Relaxed surfaces of Ge2V3S6 (R-3)

Miller indices refer to the conventional cell with roughly a = 6.0 Å, c = 19.1 Å. A slab's termination, or an adsorbate's site, needn't be the most stable one. Unless it was free, the lattice is the bulk crystal's, which may come from another functional.

A (10-11) slab (12 Ge, 36 S and 18 V atoms), relaxed in r2SCAN with the first 30 atoms held:
66
Lattice="6.1675 0 0 0 13.0033 0 0 0 29.3253" pbc="T T F"
S 5.28 2.979 11.631
S 2.196 9.481 11.631
Ge 3.084 2.597 11.771
Ge 0 9.098 11.771
Ge 3.084 0.329 12.417
Ge 0 6.83 12.417
S 3.971 6.448 12.557
S 0.887 12.949 12.557
S 2.012 3.512 13.504
S 5.095 10.014 13.504
V 0 1.973 13.8
V 3.084 8.475 13.8
S 4.208 0.455 14.343
S 1.124 6.956 14.343
V 3.084 5.445 14.663
V 0 11.946 14.663
S 5.043 3.933 14.982
S 1.959 10.435 14.982
V 3.084 2.415 15.525
V 0 8.916 15.525
S 1.072 0.875 15.821
S 4.156 7.377 15.821
S 2.196 4.442 16.768
S 5.28 10.943 16.768
Ge 0 4.059 16.908
Ge 3.084 10.561 16.908
Ge 0 1.791 17.554
Ge 3.084 8.293 17.554
S 3.971 1.409 17.694
S 0.887 7.91 17.694
Ge 2.967 6.391 7.209
Ge 6.051 12.893 7.209
S 0.931 5.21 7.447
S 4.015 11.712 7.447
S 5.108 1.871 8.316
S 2.024 8.372 8.316
V 3.304 0.407 8.833
V 0.22 6.908 8.833
S 4.265 5.697 9.098
S 1.181 12.199 9.098
V 0.01 3.962 9.467
V 3.093 10.464 9.467
S 1.971 2.439 9.83
S 5.054 8.941 9.83
V 6.15 0.938 10.437
V 3.067 7.439 10.437
S 1.121 5.815 10.766
S 4.205 12.316 10.766
S 5.046 5.075 18.56
S 1.962 11.577 18.56
V 3.101 3.45 18.889
V 0.017 9.952 18.889
S 1.113 1.949 19.496
S 4.197 8.45 19.496
V 3.074 0.426 19.859
V 6.158 6.927 19.859
S 1.902 5.193 20.227
S 4.986 11.694 20.227
V 5.947 3.981 20.492
V 2.864 10.483 20.492
S 4.143 2.517 21.009
S 1.06 9.019 21.009
S 5.236 5.679 21.878
S 2.153 12.181 21.878
Ge 3.201 4.498 22.116
Ge 0.117 11 22.116

A (11-20) slab (16 Ge, 48 S and 24 V atoms), relaxed in r2SCAN with the first 36 atoms held:
88
Lattice="10.6824 0 0 -3.5608 12.5063 0 0 0 27.7299" pbc="T T F"
S 5.371 1.585 11.436
S -1.75 7.839 11.436
V 3.561 0.024 12.323
Ge 0 1.179 12.323
V 7.122 3.127 12.323
Ge 3.561 5.074 12.323
V 0 6.229 12.323
V 7.122 6.277 12.323
Ge 3.561 7.432 12.323
V 0 9.38 12.323
Ge 7.122 11.327 12.323
V 3.561 12.482 12.323
S 8.872 4.668 13.21
S 1.75 10.921 13.21
S 1.674 4.668 13.447
S 5.478 4.668 13.395
S -1.644 10.921 13.395
S 5.234 10.921 13.447
S 3.424 1.585 14.335
S 7.228 1.585 14.282
S 0.107 7.839 14.282
S 6.985 7.839 14.335
S 0.03 1.585 14.52
S 3.591 7.839 14.52
V 8.902 0.024 15.407
Ge 5.341 1.179 15.407
V 1.78 3.127 15.407
Ge 8.902 5.074 15.407
V 5.341 6.229 15.407
V 1.78 6.277 15.407
Ge -1.78 7.432 15.407
V 5.341 9.38 15.407
Ge 1.78 11.327 15.407
V -1.78 12.482 15.407
S 3.531 4.668 16.294
S 7.091 10.921 16.294
S 1.389 4.855 7.474
S 4.95 11.108 7.474
S 3.407 1.462 8.327
S 6.968 7.716 8.327
Ge -0.612 5.485 8.439
Ge 2.949 11.738 8.439
S 0.161 1.405 8.558
S 3.722 7.658 8.558
Ge 5.572 1.718 9.113
Ge -1.55 7.971 9.113
V 1.75 3.102 9.271
V 2.138 6.202 9.293
V 5.311 9.355 9.271
V 5.699 12.455 9.293
V 2.036 0.034 9.646
V 5.597 6.287 9.646
S 3.659 4.574 10.132
S 7.22 10.827 10.132
S 7.062 4.671 10.372
S 0.283 4.767 10.391
S -0.06 10.924 10.372
S 3.843 11.021 10.391
S 8.758 1.573 11.236
S 1.636 7.826 11.236
S 1.95 1.69 11.356
S 5.511 7.943 11.356
S 6.952 4.564 16.374
S -0.169 10.817 16.374
S 0.144 4.68 16.494
S 3.705 10.934 16.494
S 8.619 1.486 17.339
S 1.498 7.739 17.339
S 1.84 1.582 17.358
S 5.401 7.835 17.358
S 5.243 1.679 17.598
S -1.879 7.932 17.598
V 6.866 6.219 18.084
V -0.256 12.472 18.084
V 6.764 0.051 18.437
V -0.358 6.304 18.437
V 7.152 3.151 18.459
V 0.03 9.405 18.459
Ge 3.33 4.535 18.617
Ge 6.891 10.788 18.617
S 8.741 4.848 19.171
S 1.62 11.101 19.171
Ge 9.513 0.768 19.29
Ge 2.392 7.021 19.29
S 5.495 4.791 19.403
S -1.627 11.044 19.403
S 7.513 1.398 20.255
S 0.391 7.651 20.255

A (10-14) slab (16 Ge, 48 S and 24 V atoms), relaxed in r2SCAN with the first 34 atoms held:
88
Lattice="6.1675 0 0 0 18.9546 0 0 0 28.5828" pbc="T T F"
Ge 0 7.249 11.69
Ge 0 16.726 11.69
S 1.959 2.191 11.892
S 1.959 11.669 11.892
S 3.971 7.004 12.015
V 3.084 9.381 11.961
S 3.971 16.481 12.015
V 3.084 18.858 11.961
S 5.28 3.587 13.117
S 5.28 13.064 13.117
V 0 1.21 13.171
S 1.124 8.399 13.241
V 0 10.687 13.171
S 1.124 17.876 13.241
Ge 3.084 3.341 13.442
Ge 3.084 12.819 13.442
S 4.156 0.077 14.255
V 3.084 7.302 14.328
S 4.156 9.554 14.255
V 3.084 16.779 14.328
S 2.012 5.05 14.402
S 2.012 14.527 14.402
Ge 3.084 1.785 15.214
Ge 3.084 11.263 15.214
S 5.043 6.205 15.416
S 5.043 15.682 15.416
S 0.887 1.54 15.54
V 0 3.917 15.485
S 0.887 11.017 15.54
V 0 13.394 15.485
S 2.196 7.6 16.641
S 2.196 17.078 16.641
V 3.084 5.223 16.696
V 3.084 14.701 16.696
S 0.959 5.946 7.071
S 0.959 15.423 7.071
Ge 2.491 4.065 7.473
Ge 2.491 13.543 7.473
S 0.783 2.781 8.383
S 0.783 12.259 8.383
S 4.196 6.488 8.473
S 4.196 15.965 8.473
V 5.862 4.809 8.712
V 5.862 14.286 8.712
V 2.016 6.781 8.909
V 2.016 16.258 8.909
S 4.107 3.39 9.464
S 4.107 12.867 9.464
Ge 6.046 8.686 9.581
Ge 6.046 18.163 9.581
S 2.235 8.978 9.671
S 2.235 18.455 9.671
V 3.365 5.334 10.36
V 3.365 14.811 10.36
S 1.005 5.372 10.653
S 1.005 14.849 10.653
V 6.127 3.076 10.773
V 6.127 12.553 10.773
S 5.204 0.839 11.019
S 5.204 10.317 11.019
S 4.211 2.941 16.768
S 4.211 12.418 16.768
Ge 0.001 7.344 16.944
Ge 0.001 16.821 16.944
S 5.022 9.103 17.743
S 5.022 18.581 17.743
S 1.025 4.143 17.811
S 1.025 13.62 17.811
V 0.004 1.839 17.882
V 0.004 11.316 17.882
Ge 6.09 5.882 18.773
Ge 6.09 15.359 18.773
S 1.966 0.658 18.949
S 1.966 10.135 18.949
V 3.06 7.972 18.988
V 3.06 17.449 18.988
S 3.912 5.625 19.072
S 3.912 15.102 19.072
V 5.961 9.266 19.939
V 5.961 18.744 19.939
S 5.378 2.036 20.198
S 5.378 11.514 20.198
S 1.052 7.103 20.272
S 1.052 16.58 20.272
Ge 3.286 1.237 20.874
Ge 3.286 10.715 20.874
S 4.075 8.497 21.114
S 4.075 17.975 21.114

A (01-12) slab (12 Ge, 36 S and 18 V atoms), relaxed in r2SCAN with the first 22 atoms held:
66
Lattice="6.1675 0 0 0 14.3918 0 0 0 28.2245" pbc="T T F"
S 2.012 3.072 11.921
S 2.012 10.268 11.921
V 3.084 0.86 12.553
V 3.084 8.056 12.553
S 5.043 2.311 13.257
S 5.043 9.507 13.257
S 3.971 5.803 13.354
S 3.971 12.999 13.354
Ge 0 6.171 13.529
Ge 0 13.367 13.529
V 3.084 3.598 14.112
V 3.084 10.794 14.112
Ge 0 1.025 14.696
Ge 0 8.22 14.696
S 2.196 1.393 14.871
S 2.196 8.589 14.871
S 1.124 4.884 14.968
S 1.124 12.08 14.968
V 3.084 6.336 15.671
V 3.084 13.532 15.671
S 4.156 4.124 16.303
S 4.156 11.32 16.303
S 5.226 5.161 7.383
S 5.226 12.357 7.383
Ge 3.283 1.549 8.438
Ge 3.283 8.745 8.438
V 0.086 3.719 8.515
V 0.086 10.915 8.515
S 0.807 1.436 8.737
S 1.946 5.076 8.732
S 0.807 8.632 8.737
S 1.946 12.272 8.732
V 6.127 6.32 9.549
V 6.127 13.516 9.549
Ge 3.08 3.524 9.946
Ge 3.08 10.72 9.946
S 4.162 0.45 10.317
S 4.162 7.646 10.317
S 5.234 4.153 10.53
S 5.234 11.349 10.53
V 6.139 1.845 11.064
V 6.139 9.041 11.064
S 1.054 6.841 11.671
S 1.054 14.037 11.671
S 5.114 0.355 16.554
S 5.114 7.551 16.554
V 0.028 5.35 17.161
V 0.028 12.546 17.161
S 0.933 3.042 17.695
S 0.933 10.238 17.695
S 2.005 6.746 17.907
S 2.005 13.942 17.907
Ge 3.088 3.672 18.278
Ge 3.088 10.868 18.278
V 0.04 0.876 18.675
V 0.04 8.072 18.675
S 4.221 2.12 19.493
S 5.36 5.76 19.488
S 4.221 9.316 19.493
S 5.36 12.956 19.488
V 6.081 3.477 19.71
V 6.081 10.673 19.71
Ge 2.885 5.646 19.786
Ge 2.885 12.842 19.786
S 0.941 2.035 20.841
S 0.941 9.231 20.841
